Relaxed structures from a DFT study of acetic acid adsorbed on amorphous HfO2 with 6.7 F per nm²

They can include metastable forms and reference structures, such as a clean host or a free molecule. Learned potentials proposed many of the starting structures, and made any amorphous part.

A slab (C2F8H10Hf28O57), relaxed in r2SCAN+rVV10 with the first 49 atoms held:
105
Lattice="11.0452 0 0 -0.3012 10.8186 0 0 0 34" pbc="T T F"
H 3.936 6.808 5
O 4.146 7.473 5.655
H 0.503 1.544 6.021
H 2.618 3.776 6.006
O 1.034 0.885 6.479
O 1.971 3.436 6.627
H 6.892 8.544 6.691
O 1.544 9.102 6.869
O 9.528 8.735 7.066
Hf 3.057 7.979 7.209
H 4.377 10.627 7.22
O 2.018 6.307 7.3
O 4.565 9.685 7.311
O 6.901 8.257 7.61
Hf -0.088 9.996 7.559
O 10.165 4.413 7.75
Hf 2.333 1.742 7.914
O 4.261 1.958 7.916
Hf 1.026 4.792 7.981
H 6.879 6.044 7.958
O 9.872 0.572 8.287
O 6.962 5.309 8.578
O 7.571 2.533 8.751
Hf 8.725 8.243 8.782
O 1.72 0.124 8.932
Hf 5.617 9.168 9.042
O 1.548 3.061 9.13
Hf 8.717 4.309 9.109
O 3.958 7.954 9.117
Hf 5.618 2.347 9.356
O 9.403 6.454 9.389
O 10.53 9.066 9.431
O 5.564 0.263 9.567
Hf 8.797 1.012 9.78
O 7.66 9.826 9.836
O 0.983 5.385 9.872
O 5.046 4.194 9.951
O 6.887 7.56 9.973
O 9.74 2.813 10.215
Hf 6.206 5.764 10.69
O 1.466 8.172 10.661
Hf 0.733 10.249 10.7
Hf -0.152 6.857 10.828
Hf 0.517 3.438 10.92
O 7.726 4.499 10.956
O 4.279 2.079 11.061
O 6.846 1.814 11.203
Hf 3.387 7.977 11.179
O 5.192 9.052 11.168
O 9.962 0.185 11.256
O 0.992 1.503 11.341
O 4.189 6.149 11.364
O 10.288 5.049 11.606
O 2.794 10.202 11.583
Hf 5.139 0.303 11.662
Hf 7.384 8.714 11.737
Hf 4.024 3.964 11.801
O 9.411 8.123 11.802
O 2.04 4.131 12.172
O 6.862 6.839 12.39
O 6.677 10.441 12.53
Hf 7.37 3.165 12.626
O 5.767 4.37 12.664
O 0.436 9.902 12.718
O 0.397 6.864 12.926
Hf 10.758 1.079 12.979
O -0.046 3.161 13.23
O 2.965 8.105 13.234
O 8.816 1.792 13.31
O 3.771 2.786 13.533
O 4.45 0.145 13.594
Hf 10.284 5.134 13.587
Hf 10.139 8.617 13.748
O 8.295 4.74 13.758
Hf 2.228 10.119 13.762
O 7.902 8.68 13.896
O 1.541 1.213 14.012
Hf 1.899 3.338 14.11
Hf 7.88 0.207 14.181
O 6.447 1.81 14.183
Hf 7.507 6.625 14.242
O 9.586 10.526 14.317
O 3.295 5.245 14.362
Hf 1.885 6.873 14.397
O 9.493 6.825 14.615
F 5.48 7.194 14.722
O 0.829 5.04 14.84
O 0.943 8.627 14.863
Hf 4.561 1.666 14.956
F 3.247 0.013 15.624
F 5.203 3.677 15.653
Hf 4.624 5.605 15.745
F 2.816 2.737 15.873
F 6.778 5.675 15.945
F 3.151 7.115 16.062
F 7.144 10.666 16.089
O 5.179 1.329 16.967
H 7.225 0.556 17.457
F 4.287 5.339 17.61
C 5.783 1.602 18.015
O 6.96 1.106 18.252
H 5.031 3.471 18.606
C 5.198 2.485 19.048
H 4.213 2.1 19.316
H 5.837 2.557 19.922

A slab (C2F8H10Hf28O57), relaxed in r2SCAN+rVV10 with the first 49 atoms held:
105
Lattice="11.0452 0 0 -0.3012 10.8186 0 0 0 34" pbc="T T F"
H 3.936 6.808 5
O 4.146 7.473 5.655
H 0.503 1.544 6.021
H 2.618 3.776 6.006
O 1.034 0.885 6.479
O 1.971 3.436 6.627
H 6.892 8.544 6.691
O 1.544 9.102 6.869
O 9.528 8.735 7.066
Hf 3.057 7.979 7.209
H 4.377 10.627 7.22
O 2.018 6.307 7.3
O 4.565 9.685 7.311
O 6.901 8.257 7.61
Hf -0.088 9.996 7.559
O 10.165 4.413 7.75
Hf 2.333 1.742 7.914
O 4.261 1.958 7.916
Hf 1.026 4.792 7.981
H 6.879 6.044 7.958
O 9.872 0.572 8.287
O 6.962 5.309 8.578
O 7.571 2.533 8.751
Hf 8.725 8.243 8.782
O 1.72 0.124 8.932
Hf 5.617 9.168 9.042
O 1.548 3.061 9.13
Hf 8.717 4.309 9.109
O 3.958 7.954 9.117
Hf 5.618 2.347 9.356
O 9.403 6.454 9.389
O 10.53 9.066 9.431
O 5.564 0.263 9.567
Hf 8.797 1.012 9.78
O 7.66 9.826 9.836
O 0.983 5.385 9.872
O 5.046 4.194 9.951
O 6.887 7.56 9.973
O 9.74 2.813 10.215
Hf 6.206 5.764 10.69
O 1.466 8.172 10.661
Hf 0.733 10.249 10.7
Hf -0.152 6.857 10.828
Hf 0.517 3.438 10.92
O 7.726 4.499 10.956
O 4.279 2.079 11.061
O 6.846 1.814 11.203
Hf 3.387 7.977 11.179
O 5.192 9.052 11.168
O 9.965 0.182 11.259
O 0.998 1.501 11.353
O 4.183 6.154 11.362
O 10.287 5.043 11.607
O 2.801 10.212 11.601
Hf 5.122 0.309 11.689
Hf 7.375 8.716 11.732
Hf 4.027 3.967 11.801
O 9.41 8.121 11.787
O 2.04 4.14 12.178
O 6.864 6.846 12.388
O 6.651 10.439 12.537
Hf 7.392 3.17 12.608
O 5.779 4.384 12.631
O 0.432 9.897 12.711
O 0.391 6.859 12.921
Hf 10.756 1.082 12.986
O -0.029 3.157 13.235
O 2.954 8.106 13.225
O 8.837 1.796 13.303
O 3.78 2.812 13.536
Hf 10.283 5.127 13.589
O 4.401 0.166 13.686
Hf 10.129 8.605 13.73
Hf 2.206 10.103 13.747
O 8.294 4.75 13.768
O 7.919 8.688 13.876
O 1.537 1.191 14.052
O 6.475 1.87 14.088
Hf 1.92 3.334 14.12
Hf 7.885 0.182 14.179
Hf 7.506 6.63 14.246
O 9.599 10.52 14.347
O 3.293 5.268 14.399
Hf 1.887 6.856 14.387
O 9.495 6.83 14.615
F 5.478 7.219 14.692
O 0.829 5.037 14.841
O 0.931 8.618 14.848
Hf 4.703 1.749 14.965
F 5.26 3.77 15.577
Hf 4.629 5.663 15.776
F 2.849 2.718 15.875
F 6.781 10.649 15.893
O 2.808 10.706 15.854
F 6.786 5.766 15.985
F 3.139 7.2 16.037
H 0.206 10.724 16.49
F 5.14 1.474 16.898
C 2.253 10.794 16.987
H 0.841 9.244 17.16
C 0.874 10.329 17.258
F 4.212 5.4 17.605
H 4.07 0.876 17.664
O 3.177 0.496 17.981
H 0.564 10.638 18.251

A slab (C2F8H10Hf28O57), relaxed in r2SCAN+rVV10 with the first 49 atoms held:
105
Lattice="11.0452 0 0 -0.3012 10.8186 0 0 0 34" pbc="T T F"
H 3.936 6.808 5
O 4.146 7.473 5.655
H 0.503 1.544 6.021
H 2.618 3.776 6.006
O 1.034 0.885 6.479
O 1.971 3.436 6.627
H 6.892 8.544 6.691
O 1.544 9.102 6.869
O 9.528 8.735 7.066
Hf 3.057 7.979 7.209
H 4.377 10.627 7.22
O 2.018 6.307 7.3
O 4.565 9.685 7.311
O 6.901 8.257 7.61
Hf -0.088 9.996 7.559
O 10.165 4.413 7.75
Hf 2.333 1.742 7.914
O 4.261 1.958 7.916
Hf 1.026 4.792 7.981
H 6.879 6.044 7.958
O 9.872 0.572 8.287
O 6.962 5.309 8.578
O 7.571 2.533 8.751
Hf 8.725 8.243 8.782
O 1.72 0.124 8.932
Hf 5.617 9.168 9.042
O 1.548 3.061 9.13
Hf 8.717 4.309 9.109
O 3.958 7.954 9.117
Hf 5.618 2.347 9.356
O 9.403 6.454 9.389
O 10.53 9.066 9.431
O 5.564 0.263 9.567
Hf 8.797 1.012 9.78
O 7.66 9.826 9.836
O 0.983 5.385 9.872
O 5.046 4.194 9.951
O 6.887 7.56 9.973
O 9.74 2.813 10.215
Hf 6.206 5.764 10.69
O 1.466 8.172 10.661
Hf 0.733 10.249 10.7
Hf -0.152 6.857 10.828
Hf 0.517 3.438 10.92
O 7.726 4.499 10.956
O 4.279 2.079 11.061
O 6.846 1.814 11.203
Hf 3.387 7.977 11.179
O 5.192 9.052 11.168
O 9.955 0.181 11.262
O 0.984 1.501 11.35
O 4.185 6.151 11.361
O 10.292 5.051 11.614
O 2.788 10.206 11.587
Hf 5.147 0.31 11.663
Hf 7.389 8.709 11.732
Hf 4.031 3.962 11.807
O 9.416 8.122 11.806
O 2.043 4.114 12.171
O 6.872 6.837 12.387
O 6.689 10.443 12.511
Hf 7.383 3.162 12.622
O 5.774 4.38 12.65
O 0.431 9.903 12.726
O 0.403 6.863 12.931
Hf 10.74 1.075 12.988
O -0.048 3.159 13.233
O 2.966 8.111 13.239
O 8.817 1.792 13.322
O 3.772 2.759 13.539
O 4.456 0.139 13.593
Hf 10.289 5.131 13.595
O 8.298 4.745 13.771
Hf 10.138 8.62 13.754
Hf 2.234 10.13 13.76
O 7.901 8.677 13.895
O 1.526 1.21 14.032
O 6.443 1.847 14.088
Hf 1.901 3.315 14.104
Hf 7.85 0.179 14.181
Hf 7.508 6.625 14.245
O 3.316 5.258 14.306
O 9.568 10.519 14.348
Hf 1.882 6.878 14.391
O 9.498 6.829 14.62
F 5.456 7.172 14.674
O 0.848 5.036 14.837
Hf 4.637 1.667 14.943
O 0.951 8.627 14.874
F 5.283 3.711 15.51
F 3.26 0.02 15.633
Hf 4.615 5.583 15.697
F 2.843 2.784 15.877
F 6.601 10.677 15.854
F 6.767 5.741 15.981
F 3.146 7.052 16.102
O 4.975 1.581 17.077
F 4.187 5.056 17.532
C 4.295 1.581 18.113
H 4.053 3.482 18.129
H 2.924 10.62 18.144
O 3.853 2.672 18.666
C 3.933 0.317 18.798
H 4.515 10.503 18.867
H 3.489 0.492 19.773

A slab (C2F8H10Hf28O57), relaxed in r2SCAN+rVV10 with the first 49 atoms held:
105
Lattice="11.0452 0 0 -0.3012 10.8186 0 0 0 34" pbc="T T F"
H 3.936 6.808 5
O 4.146 7.473 5.655
H 0.503 1.544 6.021
H 2.618 3.776 6.006
O 1.034 0.885 6.479
O 1.971 3.436 6.627
H 6.892 8.544 6.691
O 1.544 9.102 6.869
O 9.528 8.735 7.066
Hf 3.057 7.979 7.209
H 4.377 10.627 7.22
O 2.018 6.307 7.3
O 4.565 9.685 7.311
O 6.901 8.257 7.61
Hf -0.088 9.996 7.559
O 10.165 4.413 7.75
Hf 2.333 1.742 7.914
O 4.261 1.958 7.916
Hf 1.026 4.792 7.981
H 6.879 6.044 7.958
O 9.872 0.572 8.287
O 6.962 5.309 8.578
O 7.571 2.533 8.751
Hf 8.725 8.243 8.782
O 1.72 0.124 8.932
Hf 5.617 9.168 9.042
O 1.548 3.061 9.13
Hf 8.717 4.309 9.109
O 3.958 7.954 9.117
Hf 5.618 2.347 9.356
O 9.403 6.454 9.389
O 10.53 9.066 9.431
O 5.564 0.263 9.567
Hf 8.797 1.012 9.78
O 7.66 9.826 9.836
O 0.983 5.385 9.872
O 5.046 4.194 9.951
O 6.887 7.56 9.973
O 9.74 2.813 10.215
Hf 6.206 5.764 10.69
O 1.466 8.172 10.661
Hf 0.733 10.249 10.7
Hf -0.152 6.857 10.828
Hf 0.517 3.438 10.92
O 7.726 4.499 10.956
O 4.279 2.079 11.061
O 6.846 1.814 11.203
Hf 3.387 7.977 11.179
O 5.192 9.052 11.168
O 9.94 0.181 11.265
O 0.966 1.496 11.351
O 4.203 6.147 11.379
O 10.285 5.044 11.608
O 2.791 10.185 11.578
Hf 5.146 0.295 11.664
Hf 7.382 8.741 11.749
Hf 4.047 3.941 11.841
O 9.415 8.119 11.794
O 2.048 4.106 12.182
O 6.878 6.842 12.384
Hf 7.463 3.189 12.529
O 5.817 4.346 12.649
O 6.68 10.477 12.554
O 0.426 9.9 12.716
O 0.408 6.852 12.926
Hf 10.702 1.064 13
O -0.064 3.148 13.227
O 2.972 8.106 13.23
O 8.759 1.746 13.346
O 4.389 0.259 13.564
O 3.781 2.792 13.592
Hf 10.298 5.131 13.597
Hf 10.153 8.592 13.747
Hf 2.216 10.113 13.741
O 8.31 4.723 13.769
O 7.931 8.66 13.889
O 1.522 1.199 14.025
Hf 1.894 3.312 14.11
O 6.417 1.966 14.205
Hf 7.503 6.605 14.237
Hf 7.853 0.07 14.324
O 3.302 5.242 14.387
Hf 1.908 6.863 14.4
O 9.584 10.479 14.362
O 9.495 6.81 14.622
F 5.497 7.159 14.726
O 0.84 5.024 14.842
H 6.819 2.477 14.927
O 0.956 8.62 14.854
Hf 4.461 1.598 15.075
F 6.009 10.088 15.255
F 5.137 3.647 15.712
F 2.946 10.788 15.661
Hf 4.626 5.601 15.784
F 2.789 2.638 15.914
F 6.781 5.607 15.924
F 3.157 7.133 16.055
O 7.872 1.042 16.29
O 5.709 1.351 16.788
C 6.919 1.172 17.12
F 4.269 5.393 17.638
C 7.229 1.097 18.578
H 8.287 1.264 18.76
H 6.967 0.092 18.918
H 6.611 1.8 19.133

A slab (F8H6Hf28O55), relaxed in r2SCAN+rVV10 with the first 49 atoms held:
97
Lattice="11.0452 0 0 -0.3012 10.8186 0 0 0 30" pbc="T T F"
H 3.936 6.808 5
O 4.146 7.473 5.655
H 0.503 1.544 6.021
H 2.618 3.776 6.006
O 1.034 0.885 6.479
O 1.971 3.436 6.627
H 6.892 8.544 6.691
O 1.544 9.102 6.869
O 9.528 8.735 7.066
Hf 3.057 7.979 7.209
H 4.377 10.627 7.22
O 2.018 6.307 7.3
O 4.565 9.685 7.311
O 6.901 8.257 7.61
Hf -0.088 9.996 7.559
O 10.165 4.413 7.75
Hf 2.333 1.742 7.914
O 4.261 1.958 7.916
Hf 1.026 4.792 7.981
H 6.879 6.044 7.958
O 9.872 0.572 8.287
O 6.962 5.309 8.578
O 7.571 2.533 8.751
Hf 8.725 8.243 8.782
O 1.72 0.124 8.932
Hf 5.617 9.168 9.042
O 1.548 3.061 9.13
Hf 8.717 4.309 9.109
O 3.958 7.954 9.117
Hf 5.618 2.347 9.356
O 9.403 6.454 9.389
O 10.53 9.066 9.431
O 5.564 0.263 9.567
Hf 8.797 1.012 9.78
O 7.66 9.826 9.836
O 0.983 5.385 9.872
O 5.046 4.194 9.951
O 6.887 7.56 9.973
O 9.74 2.813 10.215
Hf 6.206 5.764 10.69
O 1.466 8.172 10.661
Hf 0.733 10.249 10.7
Hf -0.152 6.857 10.828
Hf 0.517 3.438 10.92
O 7.726 4.499 10.956
O 4.279 2.079 11.061
O 6.846 1.814 11.203
Hf 3.387 7.977 11.179
O 5.192 9.052 11.168
O 9.943 0.186 11.27
O 0.974 1.496 11.354
O 4.181 6.145 11.36
O 10.298 5.041 11.611
O 2.767 10.194 11.584
Hf 5.16 0.323 11.652
Hf 7.39 8.705 11.744
Hf 4.038 3.96 11.816
O 9.405 8.119 11.822
O 2.051 4.093 12.187
O 6.863 6.836 12.387
O 6.704 10.458 12.516
Hf 7.39 3.179 12.607
O 5.777 4.399 12.658
O 0.409 9.894 12.732
O 0.403 6.853 12.933
Hf 10.733 1.061 13.001
O 2.974 8.086 13.233
O 8.798 1.779 13.342
O -0.043 3.142 13.252
O 3.796 2.723 13.537
O 4.444 0.111 13.553
Hf 10.302 5.129 13.597
O 8.314 4.734 13.751
Hf 10.123 8.613 13.775
Hf 2.223 10.107 13.758
O 7.856 8.664 13.924
O 1.533 1.175 14.031
O 6.404 1.906 13.974
Hf 1.919 3.3 14.128
Hf 7.784 0.232 14.187
Hf 7.491 6.596 14.243
O 3.317 5.158 14.372
Hf 1.911 6.851 14.403
O 9.51 10.514 14.358
O 9.484 6.819 14.62
O 0.853 5.022 14.843
F 5.477 7.112 14.761
Hf 4.633 1.604 14.914
O 0.956 8.608 14.864
F 3.353 0.019 15.642
F 6.43 0.173 15.727
F 5.229 3.509 15.782
Hf 4.64 5.486 15.775
F 2.877 2.641 15.865
F 6.78 5.553 15.911
F 3.183 7.05 16.045
F 4.225 5.27 17.608
